Relaxed structures: P21/m HfS3(001) on P2/c MgWO4(110)

2 cells of HfS3(001) on 1 of MgWO4(110), with [100] along [001]; the film is strained by +2.0% and −3.7% in the plane and +0.1% along its normal. The learned potential PET-MAD placed the film on the substrate, for up to three pairs of terminations. DFT then relaxed up to 6 Å on each side of the interface, with the rest of the substrate held and the rest of the film rigid, and the same atoms of each slab alone.

The interface (12 Hf, 12 Mg, 48 O, 36 S and 12 W atoms), relaxed in r2SCAN+rVV10:
120
Lattice="4.9077 0 0 -0.0356 7.3233 0 0 0 61.44" pbc="T T F"
O 3.62 5.766 6.968
O 4.141 1.623 7.056
Mg 3.893 3.64 7.627
W 3.621 0.046 7.776
O 1.949 0.399 8.166
O 0.702 4.314 8.267
O 4.423 7.082 9.338
O 2.916 3.335 9.371
W 1.337 4.274 9.912
Mg 1.281 0.541 10.036
O 0.424 2.377 10.204
O 2.045 5.898 10.172
O 3.01 1.111 11.039
O 4.675 4.605 10.954
Mg 3.738 6.408 11.202
W 3.785 2.708 11.259
O 2.236 3.671 11.75
O 0.565 0.013 11.923
O 4.506 2.607 12.896
O 2.833 6.281 13.032
W 1.28 7.255 13.543
Mg 1.298 3.538 13.589
O 2.052 1.552 13.765
O 0.379 5.346 13.803
O 4.671 0.247 14.597
O 2.998 4.041 14.634
Mg 3.752 2.055 14.811
W 3.734 5.661 14.857
O 2.182 6.636 15.367
O 0.544 2.985 15.504
O 4.47 5.57 16.49
O 2.833 1.92 16.627
W 1.28 2.894 17.137
Mg 1.262 6.501 17.183
O 0.379 0.985 17.397
O 2.016 4.515 17.36
O 4.636 3.209 18.191
O 2.963 7.003 18.229
Mg 3.716 5.017 18.405
W 3.734 1.3 18.451
O 2.182 2.275 18.962
O 0.509 5.948 19.098
O 4.47 1.209 20.084
O 2.797 4.882 20.221
W 1.245 5.857 20.732
Mg 1.262 2.14 20.777
O 2.016 0.154 20.954
O 0.343 3.948 20.991
O 2.963 2.642 21.823
O 4.6 6.172 21.786
Mg 3.716 0.657 22
W 3.699 4.263 22.045
O 2.146 5.237 22.556
O 0.509 1.587 22.693
O 4.454 4.184 23.663
O 2.777 0.516 23.842
W 1.229 1.482 24.328
Mg 1.246 5.124 24.375
O 2.008 3.079 24.544
O 0.301 6.914 24.637
O 4.588 1.818 25.386
O 2.934 5.624 25.429
Mg 3.734 3.648 25.535
W 3.645 7.249 25.691
O 2.102 0.867 26.221
O 0.557 4.436 26.229
O 4.283 7.21 27.336
O 3.066 3.775 27.409
W 1.392 4.146 27.783
Mg 1.139 0.55 28.002
O 0.824 2.582 28.494
O 1.343 5.76 28.584
S 2.525 0.516 30.78
S 4.598 0.511 30.91
S 2.441 4.123 30.918
S 4.514 4.204 30.885
Hf 3.518 2.343 32.404
Hf 3.475 5.994 32.396
S 1.057 2.336 33.375
S 1.027 6.003 33.371
S 3.508 0.504 34.247
S 3.496 4.172 34.255
Hf 1.058 0.507 35.223
Hf 1.04 4.168 35.223
S 0.008 2.36 36.749
S -0.01 6.022 36.749
S 2.078 2.322 36.758
S 2.06 5.983 36.758
S 1.333 0.515 39.821
S 3.401 0.492 39.81
S 1.315 4.176 39.821
S 3.383 4.154 39.81
Hf 2.363 2.335 41.347
Hf 2.345 5.997 41.347
S 4.819 2.337 42.31
S 4.801 5.998 42.31
S 2.376 0.504 43.188
S 2.358 4.165 43.188
Hf 4.831 0.507 44.153
Hf 4.813 4.168 44.153
S 0.943 2.322 45.688
S 3.78 2.36 45.679
S 0.925 5.983 45.688
S 3.763 6.022 45.679
S 2.265 0.492 48.74
S 2.248 4.154 48.74
S 0.198 0.515 48.751
S 0.18 4.176 48.751
Hf 1.228 2.335 50.277
Hf 1.21 5.997 50.277
S 3.683 2.333 51.235
S 3.665 5.994 51.235
S 1.238 0.503 52.108
S 1.22 4.164 52.108
Hf 3.691 0.504 53.071
Hf 3.674 4.166 53.071
S 2.638 2.342 54.591
S 4.709 2.326 54.607
S 2.62 6.004 54.591
S 4.691 5.987 54.607

The strained slab of P21/m HfS3(001) alone (12 Hf and 36 S atoms), relaxed in r2SCAN+rVV10:
48
Lattice="4.9077 0 0 -0.0356 7.3233 0 0 0 38.4" pbc="T T F"
S 2.446 0.511 7.322
S 4.527 0.516 7.312
S 2.428 4.172 7.322
S 4.509 4.178 7.312
Hf 3.482 2.344 8.851
Hf 3.464 6.005 8.851
S 1.028 2.344 9.823
S 1.01 6.005 9.823
S 3.49 0.513 10.702
S 3.473 4.175 10.702
Hf 1.037 0.512 11.673
Hf 1.019 4.174 11.673
S 2.057 2.327 13.208
S 4.894 2.365 13.199
S 2.039 5.989 13.208
S 4.876 6.027 13.199
S 1.311 0.52 16.271
S 3.379 0.498 16.261
S 1.293 4.182 16.271
S 3.361 4.159 16.261
Hf 2.342 2.34 17.797
Hf 2.324 6.002 17.797
S 4.798 2.342 18.76
S 4.78 6.004 18.76
S 2.354 0.509 19.639
S 2.337 4.171 19.639
Hf 4.809 0.512 20.603
Hf 4.791 4.174 20.603
S 0.922 2.327 22.138
S 3.759 2.365 22.129
S 0.904 5.989 22.138
S 3.741 6.027 22.129
S 0.176 0.52 25.202
S 2.244 0.498 25.191
S 0.158 4.182 25.202
S 2.226 4.159 25.191
Hf 1.207 2.34 26.727
Hf 1.189 6.002 26.727
S 3.662 2.338 27.686
S 3.644 6 27.686
S 1.216 0.508 28.558
S 1.198 4.17 28.558
Hf 3.67 0.509 29.521
Hf 3.652 4.171 29.521
S 2.616 2.348 31.041
S 2.599 6.009 31.041
S 4.688 2.331 31.057
S 4.67 5.993 31.057

The interface (12 Hf, 12 Mg, 48 O, 36 S and 12 W atoms), relaxed in r2SCAN+rVV10:
120
Lattice="4.9077 0 0 -0.0356 7.3233 0 0 0 64" pbc="T T F"
O 0.696 4.562 7.735
O 2.887 3.343 8.973
W 1.377 4.323 9.268
O 2.064 6.041 9.624
O 0.525 2.422 9.676
Mg 1.477 0.68 9.834
O 3.265 1.077 10.488
O 4.712 4.629 10.452
W 3.843 2.811 10.769
Mg 3.684 6.301 10.862
O 2.331 3.688 11.375
O 0.55 7.303 11.488
O 4.561 2.617 12.417
O 2.819 6.275 12.636
Mg 1.321 3.545 13.117
W 1.272 7.258 13.139
O 2.065 1.538 13.325
O 0.365 5.347 13.381
O 4.671 0.247 14.176
O 2.998 4.041 14.213
Mg 3.752 2.055 14.39
W 3.734 5.661 14.435
O 2.182 6.636 14.946
O 0.544 2.985 15.083
O 4.47 5.57 16.069
O 2.833 1.92 16.206
W 1.28 2.894 16.716
Mg 1.262 6.501 16.762
O 2.016 4.515 16.938
O 0.379 0.985 16.976
O 4.636 3.209 17.77
O 2.963 7.003 17.808
W 3.734 1.3 18.03
Mg 3.716 5.017 17.984
O 2.182 2.275 18.54
O 0.509 5.948 18.677
O 4.47 1.209 19.663
O 2.797 4.882 19.8
W 1.245 5.857 20.31
Mg 1.262 2.14 20.356
O 2.016 0.154 20.533
O 0.343 3.948 20.57
O 2.963 2.642 21.402
O 4.6 6.172 21.364
Mg 3.716 0.657 21.578
W 3.699 4.263 21.624
O 2.146 5.237 22.135
O 0.509 1.587 22.272
O 4.434 4.172 23.257
O 2.797 0.521 23.394
W 1.245 1.496 23.905
Mg 1.227 5.102 23.95
O 1.981 3.117 24.127
O 0.308 6.91 24.164
O 4.612 1.809 24.965
O 2.916 5.62 25.016
Mg 3.665 3.611 25.221
W 3.674 7.223 25.209
O 2.16 0.882 25.707
O 0.426 4.549 25.923
O 4.386 7.169 26.864
O 2.655 3.468 26.967
Mg 1.284 0.842 27.472
W 1.139 4.352 27.571
O 0.268 2.531 27.854
O 1.724 6.081 27.857
O 4.457 4.74 28.649
Mg 3.497 6.488 28.558
O 2.901 1.126 28.712
W 3.595 2.839 29.025
O 2.089 3.819 29.368
O 4.322 2.609 30.541
S 2.914 0.742 32.53
S 0.834 0.735 32.584
S 0.839 4.439 32.568
S 2.916 4.463 32.567
Hf 1.886 2.6 34.074
Hf 1.865 6.253 34.113
S 4.34 2.595 35.057
S 4.32 6.257 35.076
S 1.896 0.778 35.942
S 1.876 4.412 35.947
Hf 4.348 0.763 36.917
Hf 4.331 4.425 36.917
S 3.298 2.617 38.443
S 3.28 6.278 38.443
S 0.461 2.578 38.452
S 0.443 6.24 38.452
S 1.783 0.749 41.504
S 4.623 0.771 41.515
S 1.766 4.41 41.504
S 4.605 4.433 41.515
Hf 0.746 2.591 43.041
Hf 0.728 6.253 43.041
S 3.202 2.593 44.004
S 3.184 6.255 44.004
S 0.759 0.76 44.882
S 0.741 4.422 44.882
Hf 3.213 0.763 45.847
Hf 3.196 4.425 45.847
S 2.163 2.617 47.373
S 4.234 2.578 47.382
S 4.216 6.24 47.382
S 2.145 6.278 47.373
S 0.648 0.749 50.434
S 3.488 0.771 50.445
S 0.631 4.41 50.434
S 3.47 4.433 50.445
Hf 4.519 2.591 51.971
Hf 4.501 6.253 51.971
S 2.066 2.589 52.929
S 2.048 6.251 52.929
S 4.528 0.759 53.802
S 4.51 4.421 53.802
Hf 2.074 0.761 54.765
Hf 2.056 4.422 54.765
S 1.021 2.599 56.285
S 3.092 2.582 56.301
S 3.074 6.244 56.301
S 1.003 6.261 56.285
